Relaxed structures: Pnma Ir3Si4(100) on Fd-3m LaRu2(100)

4 cells of Ir3Si4(100) on 3 of LaRu2(100), with [010] along [001]; the film is strained by +3.7% and −0.8% in the plane and −0.8% along its normal. The learned potential PET-MAD placed the film on the substrate, for up to three pairs of terminations. DFT then relaxed up to 6 Å on each side of the interface, with the rest of the substrate held and the rest of the film rigid, and the same atoms of each slab alone.

The interface (48 Ir, 21 La, 42 Ru and 64 Si atoms), relaxed in r2SCAN+rVV10:
175
Lattice="5.4147 5.4147 0 -10.8293 5.4147 0 0 0 44.8" pbc="T T F"
La -8.135 5.404 6.922
La -2.72 5.404 6.922
La 2.694 5.404 6.922
Ru 0.001 1.438 7.947
Ru -5.414 6.853 7.947
Ru 0.001 6.853 7.947
Ru -5.425 3.933 7.952
Ru -0.01 3.933 7.952
Ru -5.425 9.348 7.952
La -2.71 2.697 8.847
La -8.124 8.112 8.847
La -2.71 8.112 8.847
Ru -9.426 5.405 9.636
Ru -6.807 5.403 9.633
Ru -4.012 5.405 9.636
Ru -1.393 5.403 9.633
Ru 1.403 5.405 9.636
Ru 4.022 5.403 9.633
La 0 2.7 10.747
La -5.415 8.115 10.747
La 0 8.115 10.747
Ru -8.122 4.082 11.679
Ru -2.707 4.082 11.679
Ru 2.708 4.082 11.679
Ru -8.125 6.716 11.677
Ru -2.71 6.716 11.677
Ru 2.704 6.716 11.677
La 0 0 12.572
La -5.415 5.415 12.572
La 0 5.415 12.572
Ru -4.061 2.707 13.529
Ru -1.354 2.707 13.529
Ru 1.354 2.707 13.529
Ru -6.768 8.122 13.529
Ru -4.061 8.122 13.529
Ru -1.354 8.122 13.529
La -8.165 5.389 14.47
La -2.709 5.396 14.516
La 2.727 5.461 14.549
Ru -5.407 6.652 15.347
Ru -5.535 3.758 15.415
Ru -5.422 9.346 15.436
Ru 0.09 1.496 15.451
Ru 0.014 4.131 15.505
Ru -0.067 6.686 15.807
La -8.072 8.16 16.327
La -2.673 2.75 16.464
La -2.967 8.026 16.52
Ru -6.649 5.305 17.116
Ru -9.916 5.413 17.201
Ru -3.991 5.227 17.292
Ru 4.007 5.418 17.64
Ru 1.437 5.605 17.57
Ru -1.315 5.604 17.66
La -5.702 7.61 18.385
La 0.397 2.754 18.493
La -5.939 2.97 18.648
Ru -8.277 5.46 18.966
Ru -1.81 3.763 19.333
Ru 2.362 6.798 19.417
Ru 3.044 4.203 19.659
Ru -3.419 5.854 19.672
Si -5.517 10.458 19.81
Ru -3.893 8.762 20.134
Si -1.151 5.948 20.263
Si -8.041 7.359 20.309
Si -3.798 3.426 20.464
Si -7.389 4.213 21.124
Si 1.911 5.383 21.248
Si -0.751 2.794 21.257
Si -4.747 6.822 21.316
Ir -9.134 5.686 21.768
Ir 4.162 5.96 21.78
Ir 0.424 7.075 21.753
Ir -6.382 8.431 21.78
Ir 1.478 3.18 21.92
Ir -5.242 4.612 21.892
Ir -2.299 4.49 21.979
Ir -2.455 7.336 21.958
Si -2.809 2.183 22.813
Si -0.067 4.895 22.835
Si -6.937 6.245 22.766
Si -4.151 8.941 22.787
Si 0.529 1.491 23.537
Si -0.793 8.312 23.543
Si 3.276 4.242 23.576
Si -3.524 5.649 23.676
Ir -1.664 1.047 24.598
Ir 1.053 3.77 24.635
Ir -5.739 5.126 24.61
Ir -8.679 5.38 24.627
Ir 0.802 6.737 24.619
Ir -5.966 8.083 24.628
Ir -1.907 4.021 24.688
Ir -3.017 7.848 24.651
Si -4.127 3.522 25.195
Si -1.398 6.24 25.201
Si -8.175 7.578 25.186
Si -5.467 10.283 25.19
Si -0.6 2.709 26.193
Si -7.368 4.063 26.193
Si 2.108 5.416 26.193
Si -4.661 6.77 26.193
Si -2.468 4.57 26.976
Si -9.237 5.924 26.976
Si 0.239 7.277 26.976
Si -6.529 8.631 26.976
Ir 1.845 2.966 27.3
Ir -4.923 4.32 27.3
Ir 4.552 5.673 27.3
Ir -2.216 7.027 27.3
Ir -1.102 3.214 28.494
Ir -7.87 4.568 28.494
Ir 1.605 5.921 28.494
Ir -5.163 7.275 28.494
Si -3.56 2.965 28.821
Si -0.853 5.672 28.821
Si -7.621 7.026 28.821
Si -4.914 9.733 28.821
Si -1.364 0.779 29.601
Si 1.343 3.486 29.601
Si -5.425 4.84 29.601
Si -2.718 7.547 29.601
Si -1.904 4.044 30.598
Si -8.672 5.398 30.598
Si 0.804 6.752 30.598
Si -5.965 8.105 30.598
Ir -4.115 3.553 31.149
Ir -1.408 6.26 31.149
Ir -8.176 7.614 31.149
Ir -5.469 10.321 31.149
Ir -0.301 2.409 31.192
Ir -7.07 3.763 31.192
Ir 2.406 5.116 31.192
Ir -4.362 6.47 31.192
Si -2.517 1.931 32.169
Si 0.19 4.638 32.169
Si -6.578 5.992 32.169
Si -3.871 8.699 32.169
Si 0.864 1.251 32.977
Si 3.571 3.958 32.977
Si -3.197 5.312 32.977
Si -0.49 8.019 32.977
Ir -3.683 3.087 33.945
Ir -0.976 5.794 33.945
Ir -7.744 7.148 33.945
Ir -5.037 9.855 33.945
Ir -0.756 2.871 33.98
Ir -7.525 4.224 33.98
Ir 1.951 5.578 33.98
Ir -4.817 6.932 33.98
Si -1.243 0.654 34.539
Si 1.465 3.361 34.539
Si -5.304 4.715 34.539
Si -2.596 7.422 34.539
Si -2.091 4.21 35.515
Si -8.86 5.564 35.515
Si 0.616 6.917 35.515
Si -6.153 8.271 35.515
Si -0.178 2.304 36.316
Si -6.946 3.658 36.316
Si 2.529 5.011 36.316
Si -4.239 6.365 36.316
Ir 2.181 2.657 36.642
Ir -4.587 4.01 36.642
Ir 4.888 5.364 36.642
Ir -1.88 6.718 36.642
Ir -1.529 3.653 37.676
Ir -8.297 5.007 37.676
Ir 1.178 6.361 37.676
Ir -5.59 7.714 37.676
Si -1.947 1.366 37.976
Si 0.76 4.073 37.976
Si -6.008 5.427 37.976
Si -3.301 8.134 37.976

The slab of Fd-3m LaRu2(100) alone (21 La and 42 Ru atoms), relaxed in r2SCAN+rVV10:
63
Lattice="5.4147 5.4147 0 -10.8293 5.4147 0 0 0 25.6" pbc="T T F"
La -8.135 5.404 6.676
La -2.72 5.404 6.676
La 2.694 5.404 6.676
Ru 0.001 1.438 7.701
Ru -5.425 3.933 7.707
Ru -0.01 3.933 7.707
Ru -5.414 6.853 7.701
Ru 0.001 6.853 7.701
Ru -5.425 9.348 7.707
La -2.71 2.697 8.601
La -8.124 8.112 8.601
La -2.71 8.112 8.601
Ru -9.426 5.405 9.39
Ru -6.807 5.403 9.387
Ru -4.012 5.405 9.39
Ru -1.393 5.403 9.387
Ru 1.403 5.405 9.39
Ru 4.022 5.403 9.387
La 0 2.7 10.501
La -5.415 8.115 10.501
La 0 8.115 10.501
Ru -8.122 4.082 11.434
Ru -2.707 4.082 11.434
Ru 2.708 4.082 11.434
Ru -8.125 6.716 11.431
Ru -2.71 6.716 11.431
Ru 2.704 6.716 11.431
La 0 0 12.326
La -5.415 5.415 12.326
La 0 5.415 12.326
Ru -4.061 2.707 13.284
Ru -1.354 2.707 13.284
Ru 1.354 2.707 13.284
Ru -6.768 8.122 13.284
Ru -4.061 8.122 13.284
Ru -1.354 8.122 13.284
La -8.152 5.427 14.314
La -2.738 5.428 14.323
La 2.68 5.432 14.325
Ru -0.057 1.531 15.312
Ru -5.427 3.959 15.34
Ru -5.482 6.944 15.312
Ru -0.064 6.937 15.325
Ru -5.416 9.39 15.339
Ru -0.006 3.97 15.352
La -2.719 2.755 16.199
La 2.692 2.757 16.188
La -2.728 8.169 16.198
Ru -6.457 5.567 17.175
Ru -1.048 5.575 17.202
Ru 4.346 5.572 17.206
Ru -9.559 5.401 17.317
Ru -4.115 5.398 17.335
Ru 1.293 5.395 17.349
Ru -8.047 6.648 18.625
Ru -2.628 6.676 18.642
Ru 2.784 6.691 18.647
Ru -2.365 3.833 18.774
Ru 3.047 3.821 18.765
Ru -2.381 9.252 18.775
La -5.437 2.983 18.865
La -0.011 2.968 18.863
La -5.443 8.386 18.86

The strained slab of Pnma Ir3Si4(100) alone (48 Ir and 64 Si atoms), relaxed in r2SCAN+rVV10:
112
Lattice="5.4147 5.4147 0 -10.8293 5.4147 0 0 0 30.72" pbc="T T F"
Si -3.822 3.472 6.59
Si -1.115 6.18 6.59
Si -7.883 7.534 6.59
Si -5.176 10.241 6.59
Si -0.552 2.907 7.403
Si -7.32 4.261 7.403
Si 2.156 5.615 7.403
Si -4.613 6.968 7.403
Ir -1.066 0.714 8.046
Ir 1.641 3.421 8.046
Ir -2.173 4.528 7.984
Ir -5.127 4.775 8.046
Ir -8.941 5.882 7.984
Ir 0.535 7.235 7.984
Ir -2.42 7.482 8.046
Ir -6.234 8.589 7.984
Si -2.664 2.31 8.959
Si 0.043 5.018 8.959
Si -6.725 6.371 8.959
Si -4.018 9.079 8.959
Si 0.683 1.676 9.759
Si 3.39 4.384 9.76
Si -3.378 5.737 9.76
Si -0.671 8.445 9.76
Ir -1.544 1.199 10.794
Ir 1.163 3.906 10.794
Ir -1.786 4.15 10.809
Ir -5.605 5.26 10.794
Ir -8.555 5.504 10.809
Ir 0.921 6.857 10.809
Ir -2.898 7.967 10.794
Ir -5.847 8.211 10.809
Si -3.994 3.651 11.357
Si -1.287 6.358 11.357
Si -8.055 7.712 11.357
Si -5.348 10.419 11.357
Si -0.474 2.837 12.361
Si -7.243 4.191 12.361
Si 2.233 5.544 12.361
Si -4.535 6.898 12.361
Si -2.343 4.698 13.144
Si -9.111 6.052 13.144
Si 0.365 7.405 13.144
Si -6.404 8.759 13.144
Ir -0.737 0.387 13.468
Ir 1.97 3.094 13.468
Ir -4.798 4.447 13.468
Ir -2.091 7.155 13.468
Ir -0.976 3.342 14.662
Ir -7.745 4.695 14.662
Ir 1.731 6.049 14.662
Ir -5.037 7.403 14.662
Si -3.435 3.093 14.989
Si -0.727 5.8 14.989
Si -7.496 7.154 14.989
Si -4.788 9.861 14.989
Si -1.238 0.907 15.768
Si 1.469 3.614 15.768
Si -5.299 4.968 15.768
Si -2.592 7.675 15.768
Si -1.778 4.172 16.766
Si -8.546 5.526 16.766
Si 0.929 6.88 16.766
Si -5.839 8.233 16.766
Ir -3.989 3.681 17.316
Ir -1.282 6.388 17.316
Ir -8.05 7.742 17.316
Ir -5.343 10.449 17.316
Ir -0.176 2.537 17.36
Ir -6.944 3.891 17.36
Ir 2.532 5.244 17.36
Ir -4.237 6.598 17.36
Si -2.391 2.058 18.337
Si 0.316 4.766 18.337
Si -6.452 6.12 18.337
Si -3.745 8.827 18.337
Si 0.99 1.379 19.144
Si 3.697 4.086 19.144
Si -3.072 5.439 19.144
Si -0.364 8.147 19.144
Ir -0.631 2.999 20.147
Ir -3.558 3.215 20.112
Ir -7.399 4.352 20.147
Ir 2.077 5.706 20.147
Ir -0.85 5.922 20.112
Ir -4.692 7.06 20.147
Ir -7.619 7.276 20.112
Ir -4.911 9.983 20.112
Si -1.117 0.782 20.707
Si 1.59 3.489 20.707
Si -5.178 4.843 20.707
Si -2.471 7.55 20.707
Si -1.966 4.338 21.682
Si -8.734 5.692 21.682
Si 0.741 7.045 21.682
Si -6.027 8.399 21.682
Si -0.052 2.432 22.484
Si -6.821 3.786 22.484
Si 2.655 5.139 22.484
Si -4.113 6.493 22.484
Ir 2.306 2.785 22.81
Ir -4.462 4.138 22.81
Ir 5.014 5.492 22.81
Ir -1.755 6.846 22.81
Ir -1.403 3.781 23.844
Ir -8.171 5.135 23.844
Ir 1.304 6.488 23.844
Ir -5.464 7.842 23.844
Si -1.822 1.494 24.143
Si 0.886 4.201 24.143
Si -5.883 5.555 24.143
Si -3.175 8.262 24.143

The interface (48 Ir, 21 La, 42 Ru and 64 Si atoms), relaxed in r2SCAN+rVV10:
175
Lattice="5.4147 5.4147 0 -10.8293 5.4147 0 0 0 44.8" pbc="T T F"
La -8.135 5.404 6.83
La -2.72 5.404 6.83
La 2.694 5.404 6.83
Ru 0.001 1.438 7.855
Ru -5.425 3.933 7.86
Ru -0.01 3.933 7.86
Ru -5.414 6.853 7.855
Ru 0.001 6.853 7.855
Ru -5.425 9.348 7.86
La -2.71 2.697 8.755
La -8.124 8.112 8.755
La -2.71 8.112 8.755
Ru -9.426 5.405 9.544
Ru -6.807 5.403 9.541
Ru -4.012 5.405 9.544
Ru -1.393 5.403 9.541
Ru 1.403 5.405 9.544
Ru 4.022 5.403 9.541
La 0 2.7 10.655
La -5.415 8.115 10.655
La 0 8.115 10.655
Ru -8.122 4.082 11.588
Ru -2.707 4.082 11.588
Ru 2.708 4.082 11.588
Ru -8.125 6.716 11.585
Ru -2.71 6.716 11.585
Ru 2.704 6.716 11.585
La 0 0 12.48
La -5.415 5.415 12.48
La 0 5.415 12.48
Ru -4.061 2.707 13.438
Ru -1.354 2.707 13.438
Ru 1.354 2.707 13.438
Ru -6.768 8.122 13.438
Ru -4.061 8.122 13.438
Ru -1.354 8.122 13.438
La -2.707 5.344 14.439
La -8.088 5.411 14.375
La 2.559 5.478 14.438
Ru -5.371 6.727 15.347
Ru -5.533 9.454 15.255
Ru -0.081 1.48 15.386
Ru -5.423 3.941 15.487
Ru -0.086 3.976 15.481
Ru -0.012 6.851 15.481
La -2.736 8.04 16.186
La 2.605 2.661 16.286
La -2.721 2.842 16.603
Ru -9.302 5.326 16.922
Ru 3.982 5.514 16.955
Ru -1.07 5.343 17.329
Ru -6.631 5.385 17.274
Ru 1.368 5.28 17.524
Ru -4.111 5.554 17.514
La -5.689 8.441 18.152
La -0.138 7.835 18.688
La 0.468 1.765 18.842
Ru -2.705 9.472 18.904
Ru -2.155 1.264 19.154
Ru -3.408 7.144 19.229
Ru 2.641 4.246 19.353
Ru -2.188 4.909 19.528
Si -5.817 5.497 19.523
Ru -7.761 6.838 19.63
Si 0.221 4.785 19.814
Si -3.116 2.836 20.48
Si -4.351 9.435 20.635
Ir -4.697 4.36 21.324
Ir 4.664 5.536 21.269
Ir -0.969 3.112 21.401
Ir 1.809 5.89 21.358
Ir -2.051 7.083 21.436
Ir -4.941 7.209 21.385
Ir 1.854 3.062 21.488
Ir -7.616 4.579 21.474
Si -6.69 8.69 21.6
Si -9.291 6.219 21.767
Si 0.157 7.516 21.845
Si -2.474 4.877 21.936
Si -1.978 1.522 22.899
Si -6.054 5.658 22.947
Si -3.348 8.367 22.921
Si 0.602 4.358 22.975
Si -5.56 10.497 23.624
Si -4.183 3.794 23.695
Si -1.455 6.522 23.713
Si -8.295 7.86 23.702
Ir -8.541 5.418 24.04
Ir 0.991 6.756 24.029
Ir -5.852 8.087 24.017
Ir -1.717 4.065 24.057
Ir -1.501 1.08 25.191
Ir 1.183 3.825 25.248
Ir -5.574 5.151 25.228
Ir -2.868 7.859 25.224
Si 0.937 1.335 25.527
Si 3.654 4.044 25.521
Si -3.11 5.408 25.541
Si -0.396 8.112 25.537
Si -1.26 3.571 26.326
Si -8.028 4.925 26.326
Si 1.447 6.278 26.326
Si -5.321 7.632 26.326
Si 1.986 3.008 27.321
Si -4.782 4.362 27.321
Si 4.693 5.715 27.321
Si -2.075 7.069 27.321
Ir -2.317 1.941 27.919
Ir 0.39 4.648 27.919
Ir -2.57 4.854 27.875
Ir -6.378 6.002 27.919
Ir -9.338 6.208 27.875
Ir 0.137 7.561 27.875
Ir -3.671 8.709 27.919
Ir -6.631 8.915 27.875
Si -0.106 2.42 28.896
Si -6.875 3.773 28.896
Si 2.601 5.127 28.896
Si -4.167 6.481 28.896
Si -3.492 3.097 29.699
Si -0.784 5.805 29.699
Si -7.553 7.158 29.699
Si -4.845 9.866 29.699
Ir 1.062 1.27 30.68
Ir -1.899 1.468 30.719
Ir 3.77 3.978 30.68
Ir 0.808 4.176 30.719
Ir -2.999 5.332 30.68
Ir -5.96 5.529 30.719
Ir -0.291 8.039 30.68
Ir -3.253 8.237 30.719
Si -1.404 3.684 31.274
Si -8.172 5.038 31.274
Si 1.304 6.392 31.274
Si -5.465 7.745 31.274
Si 2.121 2.9 32.269
Si -4.648 4.253 32.269
Si 4.828 5.607 32.269
Si -1.94 6.961 32.269
Si -2.455 2.054 33.052
Si 0.252 4.761 33.052
Si -6.516 6.115 33.052
Si -3.809 8.822 33.052
Ir -2.203 4.511 33.375
Ir -8.971 5.865 33.375
Ir 0.504 7.219 33.375
Ir -6.264 8.572 33.375
Ir -1.117 0.721 34.561
Ir 1.59 3.429 34.561
Ir -5.178 4.782 34.561
Ir -2.471 7.49 34.561
Si -0.83 3.139 34.92
Si -7.598 4.492 34.92
Si 1.878 5.846 34.92
Si -4.891 7.2 34.92
Si -2.697 5.011 35.641
Si -9.466 6.365 35.641
Si 0.01 7.719 35.641
Si -6.758 9.072 35.641
Si -1.905 1.505 36.798
Si 0.802 4.212 36.798
Si -5.966 5.566 36.798
Si -3.259 8.273 36.798
Ir 2.467 2.551 37.14
Ir -4.301 3.905 37.14
Ir 5.174 5.259 37.14
Ir -1.594 6.612 37.14
Ir -1.396 3.702 37.199
Ir -8.164 5.056 37.199
Ir 1.311 6.41 37.199
Ir -5.457 7.763 37.199
Si 0.316 1.998 37.997
Si -6.452 3.352 37.997
Si 3.023 4.705 37.997
Si -3.745 6.059 37.997

The strained slab of Pnma Ir3Si4(100) alone (48 Ir and 64 Si atoms), relaxed in r2SCAN+rVV10:
112
Lattice="5.4147 5.4147 0 -10.8293 5.4147 0 0 0 32" pbc="T T F"
Si -6.256 5.815 7.147
Si 0.347 4.63 7.262
Si -3.132 2.699 7.407
Si -4.471 9.444 7.548
Ir -0.986 3.087 8.32
Ir -4.725 4.278 8.267
Ir -7.713 4.488 8.321
Ir 1.895 5.962 8.311
Ir -4.931 7.275 8.316
Ir 1.912 3.06 8.39
Ir 4.764 5.623 8.352
Ir -2.102 7.083 8.467
Si -2.492 4.849 8.625
Si -9.244 6.236 8.631
Si 0.132 7.46 8.629
Si -6.677 8.803 8.63
Si -6.061 5.617 9.834
Si -1.991 1.55 9.898
Si 0.648 4.325 9.894
Si -3.388 8.357 9.92
Si -4.174 3.736 10.568
Si -1.448 6.425 10.594
Si -8.239 7.801 10.583
Si -5.501 10.477 10.584
Ir -1.715 3.985 10.929
Ir -8.485 5.354 10.928
Ir 0.996 6.691 10.929
Ir -5.787 8.05 10.931
Ir -1.474 1.03 12.124
Ir 1.233 3.738 12.12
Ir -5.541 5.101 12.106
Ir -2.826 7.801 12.137
Si 0.985 1.283 12.431
Si 3.687 3.986 12.431
Si -3.082 5.341 12.428
Si -0.369 8.053 12.428
Si -1.224 3.506 13.223
Si -7.992 4.859 13.223
Si 1.483 6.213 13.223
Si -5.285 7.567 13.223
Si 2.022 2.943 14.218
Si -4.746 4.296 14.218
Si 4.729 5.65 14.218
Si -2.039 7.004 14.218
Ir -2.281 1.875 14.816
Ir 0.426 4.583 14.816
Ir -2.534 4.789 14.773
Ir -6.342 5.936 14.816
Ir -9.302 6.142 14.773
Ir 0.173 7.496 14.773
Ir -3.635 8.644 14.816
Ir -6.595 8.85 14.773
Si -0.07 2.354 15.793
Si -6.839 3.708 15.793
Si 2.637 5.062 15.793
Si -4.131 6.415 15.793
Si -3.456 3.032 16.596
Si -0.748 5.739 16.596
Si -7.517 7.093 16.596
Si -4.809 9.8 16.596
Ir 1.098 1.205 17.577
Ir -1.863 1.403 17.616
Ir 3.806 3.913 17.577
Ir 0.844 4.111 17.616
Ir -2.963 5.266 17.577
Ir -5.924 5.464 17.616
Ir -0.255 7.974 17.577
Ir -3.217 8.171 17.616
Si -1.368 3.619 18.171
Si -8.136 4.973 18.171
Si 1.34 6.327 18.171
Si -5.429 7.68 18.171
Si 2.157 2.835 19.166
Si -4.612 4.188 19.166
Si 4.864 5.542 19.166
Si -1.904 6.896 19.166
Si -2.419 1.989 19.949
Si 0.288 4.696 19.949
Si -6.48 6.05 19.949
Si -3.773 8.757 19.949
Ir -2.167 4.446 20.272
Ir -8.935 5.8 20.272
Ir 0.54 7.153 20.272
Ir -6.228 8.507 20.272
Ir -1.081 0.656 21.458
Ir 1.626 3.364 21.458
Ir -5.142 4.717 21.458
Ir -2.435 7.424 21.458
Si -0.794 3.074 21.817
Si -7.562 4.427 21.817
Si 1.914 5.781 21.817
Si -4.855 7.135 21.817
Si -2.661 4.946 22.538
Si -9.43 6.3 22.538
Si 0.046 7.653 22.538
Si -6.722 9.007 22.538
Si -1.869 1.44 23.695
Si 0.838 4.147 23.695
Si -5.93 5.5 23.695
Si -3.223 8.208 23.695
Ir -4.265 3.84 24.037
Ir -1.558 6.547 24.037
Ir -8.326 7.901 24.037
Ir -5.619 10.608 24.037
Ir -1.36 3.637 24.096
Ir -8.128 4.991 24.096
Ir 1.347 6.344 24.096
Ir -5.421 7.698 24.096
Si 0.352 1.933 24.894
Si -6.416 3.287 24.894
Si 3.059 4.64 24.894
Si -3.709 5.994 24.894

The interface (48 Ir, 21 La, 42 Ru and 64 Si atoms), relaxed in r2SCAN+rVV10:
175
Lattice="5.4147 5.4147 0 -10.8293 5.4147 0 0 0 44.8" pbc="T T F"
Ru -5.423 4.433 6.729
Ru -0.008 4.433 6.729
Ru -5.423 9.848 6.729
La -2.72 2.785 6.963
La 2.695 2.785 6.963
La -2.72 8.2 6.963
Ru -9.339 5.464 8.238
Ru -6.925 5.47 8.229
Ru -3.924 5.464 8.238
Ru -1.511 5.47 8.229
Ru 1.491 5.464 8.238
Ru 3.904 5.47 8.229
La -0.008 2.683 9.067
La -5.422 8.097 9.067
La -0.008 8.097 9.067
Ru -2.712 1.54 10.118
Ru -2.718 4.03 10.06
Ru 2.697 4.03 10.06
Ru -8.127 6.954 10.118
Ru -2.712 6.954 10.118
Ru -2.718 9.445 10.06
La -5.42 5.4 11.088
La -0.006 5.4 11.088
La -5.42 10.814 11.088
Ru -4.061 2.707 12.053
Ru -1.354 2.707 12.053
Ru 1.354 2.707 12.053
Ru -6.768 8.122 12.053
Ru -4.061 8.122 12.053
Ru -1.354 8.122 12.053
La -8.122 5.415 13.01
La -2.707 5.415 13.01
La 2.707 5.415 13.01
Ru 0 1.354 13.967
Ru -5.415 4.061 13.967
Ru 0 4.061 13.967
Ru -5.415 6.768 13.967
Ru 0 6.768 13.967
Ru -5.415 9.476 13.967
La -2.878 2.748 14.939
La -2.546 8.124 14.925
La -8.074 8.153 14.945
Ru -9.304 5.49 15.825
Ru 4.249 5.333 15.875
Ru 0.846 5.438 15.874
Ru -6.62 5.427 15.999
Ru -4.128 5.464 16.021
Ru -1.606 5.417 16.11
La -0.221 2.494 16.615
La -5.044 8.374 16.807
La -5.332 2.724 17.332
Ru 2.566 5.929 17.459
Ru -7.889 4.459 17.913
Ru 3.272 3.604 18.045
Ru -8.46 6.873 18.021
Ru -2.843 4.378 18.142
Ru -2.509 7.017 18.101
La 0.157 4.556 18.902
La -5.56 6.086 18.95
Ru -2.634 2.199 19.206
La -0.042 0.412 19.276
Si -3.656 8.627 19.637
Ru -6.621 3.385 20.039
Ru 2.744 5.054 20.024
Si -4.271 3.75 20.259
Si -1.754 6.52 20.312
Si -8.27 7.899 20.317
Ir -5.93 8.516 20.636
Ir -8.342 5.49 20.724
Ir 0.768 6.84 20.809
Ir -2.014 4.217 20.869
Ir -1.769 1.431 21.929
Ir 1.069 3.942 21.912
Ir -3.172 8.029 21.949
Ir -5.698 5.236 21.953
Si 0.838 1.477 22.133
Si 3.535 4.337 22.198
Si -3.316 5.597 22.265
Si -0.602 8.211 22.285
Si -5.506 7.793 22.879
Si -1.348 3.721 23.041
Si -8.168 5.091 23.013
Si 1.333 6.4 23.034
Si -0.863 0.533 23.916
Si 1.866 3.163 23.959
Si -4.894 4.536 24.017
Si -2.242 7.257 24.006
Ir -9.48 6.381 24.544
Ir -6.751 9.124 24.51
Ir -2.465 2.105 24.636
Ir 0.271 4.786 24.614
Ir -2.685 5.048 24.586
Ir -6.504 6.171 24.585
Ir -0.012 7.741 24.566
Ir -3.822 8.863 24.619
Si -0.236 2.568 25.574
Si -7.025 3.948 25.569
Si 2.49 5.281 25.561
Si -4.307 6.644 25.58
Si -3.634 3.254 26.38
Si -0.927 5.962 26.38
Si -7.695 7.315 26.38
Si -4.988 10.023 26.38
Ir 0.92 1.427 27.361
Ir -2.042 1.625 27.401
Ir 3.627 4.135 27.361
Ir 0.665 4.333 27.401
Ir -3.141 5.488 27.361
Ir -6.103 5.686 27.401
Ir -0.434 8.196 27.361
Ir -3.396 8.394 27.401
Si -1.546 3.841 27.955
Si -8.314 5.195 27.955
Si 1.161 6.549 27.955
Si -5.607 7.902 27.955
Si 1.978 3.057 28.95
Si -4.79 4.41 28.95
Si 4.686 5.764 28.95
Si -2.083 7.118 28.95
Si -2.598 2.211 29.733
Si 0.11 4.918 29.733
Si -6.659 6.272 29.733
Si -3.951 8.979 29.733
Ir -2.345 4.667 30.058
Ir -9.114 6.021 30.058
Ir 0.362 7.375 30.058
Ir -6.406 8.728 30.058
Ir -1.231 0.854 31.252
Ir 1.476 3.562 31.252
Ir -5.292 4.915 31.252
Ir -2.585 7.623 31.252
Si -0.982 3.312 31.578
Si -7.751 4.666 31.578
Si 1.725 6.02 31.578
Si -5.043 7.373 31.578
Si -2.847 5.187 32.358
Si -9.615 6.541 32.358
Si -0.14 7.895 32.358
Si -6.908 9.248 32.358
Si -2.035 1.664 33.362
Si 0.672 4.371 33.362
Si -6.097 5.725 33.362
Si -3.389 8.432 33.362
Ir 2.296 2.747 33.901
Ir -1.537 3.872 33.92
Ir -4.472 4.101 33.901
Ir -8.306 5.226 33.92
Ir 5.004 5.454 33.901
Ir 1.17 6.579 33.92
Ir -1.765 6.808 33.901
Ir -5.598 7.933 33.92
Si 0.072 2.267 34.938
Si -6.696 3.62 34.938
Si 2.78 4.974 34.938
Si -3.989 6.328 34.938
Si -3.35 2.978 35.745
Si -0.643 5.685 35.745
Si -7.411 7.039 35.745
Si -4.704 9.746 35.745
Ir -0.913 0.542 36.642
Ir 1.794 3.249 36.642
Ir -4.974 4.603 36.642
Ir -2.267 7.31 36.642
Ir -1.144 3.479 36.751
Ir -7.913 4.833 36.751
Ir 1.563 6.186 36.751
Ir -5.205 7.54 36.751
Si -2.778 5.117 37.262
Si -9.546 6.471 37.262
Si -0.071 7.824 37.262
Si -6.839 9.178 37.262
Si -2.183 1.812 38.138
Si 0.525 4.519 38.138
Si -6.244 5.873 38.138
Si -3.536 8.58 38.138
